Relaxed structures from a DFT study of SiF adsorbed on Ir(111)

They can include metastable forms and reference structures, such as a clean host or a free molecule. Learned potentials proposed many of the starting structures, and made any amorphous part.

A slab (FIr96Si), relaxed in rev-vdW-DF2 with the first 64 atoms held:
98
Lattice="10.9144 0 0 -5.4572 9.4522 0 0 0 27.5" pbc="T T F"
Ir 1.364 0.788 6
Ir 4.093 0.788 6
Ir 6.822 0.788 6
Ir 9.55 0.788 6
Ir 0 3.151 6
Ir 2.729 3.151 6
Ir 5.457 3.151 6
Ir 8.186 3.151 6
Ir -1.364 5.514 6
Ir 1.364 5.514 6
Ir 4.093 5.514 6
Ir 6.822 5.514 6
Ir -2.729 7.877 6
Ir 0 7.877 6
Ir 2.729 7.877 6
Ir 5.457 7.877 6
Ir 0 0 8.228
Ir 2.729 0 8.228
Ir 5.457 0 8.228
Ir 8.186 0 8.228
Ir -1.364 2.363 8.228
Ir 1.364 2.363 8.228
Ir 4.093 2.363 8.228
Ir 6.822 2.363 8.228
Ir -2.729 4.726 8.228
Ir 0 4.726 8.228
Ir 2.729 4.726 8.228
Ir 5.457 4.726 8.228
Ir -4.093 7.089 8.228
Ir -1.364 7.089 8.228
Ir 1.364 7.089 8.228
Ir 4.093 7.089 8.228
Ir 0 1.575 10.456
Ir 2.729 1.575 10.456
Ir 5.457 1.575 10.456
Ir 8.186 1.575 10.456
Ir -1.364 3.938 10.456
Ir 1.364 3.938 10.456
Ir 4.093 3.938 10.456
Ir 6.822 3.938 10.456
Ir -2.729 6.301 10.456
Ir 0 6.301 10.456
Ir 2.729 6.301 10.456
Ir 5.457 6.301 10.456
Ir -4.093 8.665 10.456
Ir -1.364 8.665 10.456
Ir 1.364 8.665 10.456
Ir 4.093 8.665 10.456
Ir 1.364 0.788 12.684
Ir 4.093 0.788 12.684
Ir 6.822 0.788 12.684
Ir 9.55 0.788 12.684
Ir 0 3.151 12.684
Ir 2.729 3.151 12.684
Ir 5.457 3.151 12.684
Ir 8.186 3.151 12.684
Ir -1.364 5.514 12.684
Ir 1.364 5.514 12.684
Ir 4.093 5.514 12.684
Ir 6.822 5.514 12.684
Ir -2.729 7.877 12.684
Ir 0 7.877 12.684
Ir 2.729 7.877 12.684
Ir 5.457 7.877 12.684
Ir 0.006 -0.001 14.905
Ir 8.19 0.006 14.901
Ir -1.366 2.37 14.899
Ir 1.368 2.361 14.895
Ir 4.101 2.362 14.894
Ir 6.84 2.371 14.906
Ir -2.725 4.724 14.92
Ir -0.007 4.724 14.899
Ir 2.732 4.721 14.905
Ir 5.472 4.728 14.901
Ir -1.362 7.069 14.906
Ir 1.361 7.083 14.901
Ir 4.101 7.085 14.905
Ir 6.827 7.075 14.901
Ir -2.724 9.445 14.894
Ir 0.002 9.451 14.904
Ir 8.2 1.54 17.079
Ir 0.02 1.558 17.084
Ir 2.745 1.566 17.075
Ir 5.462 1.561 17.082
Ir 1.389 3.929 17.084
Ir 4.095 3.925 17.081
Ir 0.038 6.307 17.079
Ir 2.737 6.295 17.081
Ir 5.44 6.312 17.078
Ir -4.081 8.669 17.081
Ir -1.349 8.667 17.082
Ir 1.376 8.658 17.08
Ir 4.102 8.66 17.081
Ir -1.268 3.883 17.157
Ir 6.756 3.894 17.154
Ir -2.723 6.38 17.154
Si -2.706 4.713 18.786
F -2.704 4.712 20.379

A slab (FIr96Si), relaxed in rev-vdW-DF2 with the first 64 atoms held:
98
Lattice="10.9144 0 0 -5.4572 9.4522 0 0 0 27.5" pbc="T T F"
Ir 1.364 0.788 6
Ir 4.093 0.788 6
Ir 6.822 0.788 6
Ir 9.55 0.788 6
Ir 0 3.151 6
Ir 2.729 3.151 6
Ir 5.457 3.151 6
Ir 8.186 3.151 6
Ir -1.364 5.514 6
Ir 1.364 5.514 6
Ir 4.093 5.514 6
Ir 6.822 5.514 6
Ir -2.729 7.877 6
Ir 0 7.877 6
Ir 2.729 7.877 6
Ir 5.457 7.877 6
Ir 0 0 8.228
Ir 2.729 0 8.228
Ir 5.457 0 8.228
Ir 8.186 0 8.228
Ir -1.364 2.363 8.228
Ir 1.364 2.363 8.228
Ir 4.093 2.363 8.228
Ir 6.822 2.363 8.228
Ir -2.729 4.726 8.228
Ir 0 4.726 8.228
Ir 2.729 4.726 8.228
Ir 5.457 4.726 8.228
Ir -4.093 7.089 8.228
Ir -1.364 7.089 8.228
Ir 1.364 7.089 8.228
Ir 4.093 7.089 8.228
Ir 0 1.575 10.456
Ir 2.729 1.575 10.456
Ir 5.457 1.575 10.456
Ir 8.186 1.575 10.456
Ir -1.364 3.938 10.456
Ir 1.364 3.938 10.456
Ir 4.093 3.938 10.456
Ir 6.822 3.938 10.456
Ir -2.729 6.301 10.456
Ir 0 6.301 10.456
Ir 2.729 6.301 10.456
Ir 5.457 6.301 10.456
Ir -4.093 8.665 10.456
Ir -1.364 8.665 10.456
Ir 1.364 8.665 10.456
Ir 4.093 8.665 10.456
Ir 1.364 0.788 12.684
Ir 4.093 0.788 12.684
Ir 6.822 0.788 12.684
Ir 9.55 0.788 12.684
Ir 0 3.151 12.684
Ir 2.729 3.151 12.684
Ir 5.457 3.151 12.684
Ir 8.186 3.151 12.684
Ir -1.364 5.514 12.684
Ir 1.364 5.514 12.684
Ir 4.093 5.514 12.684
Ir 6.822 5.514 12.684
Ir -2.729 7.877 12.684
Ir 0 7.877 12.684
Ir 2.729 7.877 12.684
Ir 5.457 7.877 12.684
Ir 2.74 0.005 14.904
Ir 8.185 0.003 14.904
Ir 1.378 2.362 14.903
Ir 4.11 2.368 14.919
Ir 6.817 2.366 14.917
Ir 9.547 2.362 14.904
Ir -2.724 4.722 14.884
Ir 0.003 4.723 14.905
Ir 2.728 4.727 14.887
Ir 5.462 4.709 14.919
Ir -1.361 7.087 14.905
Ir 1.368 7.088 14.905
Ir 4.1 7.078 14.903
Ir 6.823 7.077 14.904
Ir -5.452 9.449 14.895
Ir 0.006 9.45 14.884
Ir 0.014 1.568 17.079
Ir 2.711 1.553 17.089
Ir 8.228 1.551 17.093
Ir -1.348 3.935 17.079
Ir 1.372 3.934 17.078
Ir -2.714 6.294 17.078
Ir 0.007 6.298 17.084
Ir 2.736 6.298 17.078
Ir 5.467 6.328 17.09
Ir -4.078 8.656 17.081
Ir -1.35 8.656 17.079
Ir 1.375 8.653 17.079
Ir 4.107 8.656 17.079
Ir 5.474 1.512 17.169
Ir 4.051 3.963 17.176
Ir 6.885 3.955 17.169
Si 5.465 3.147 18.838
F 5.466 3.148 20.431
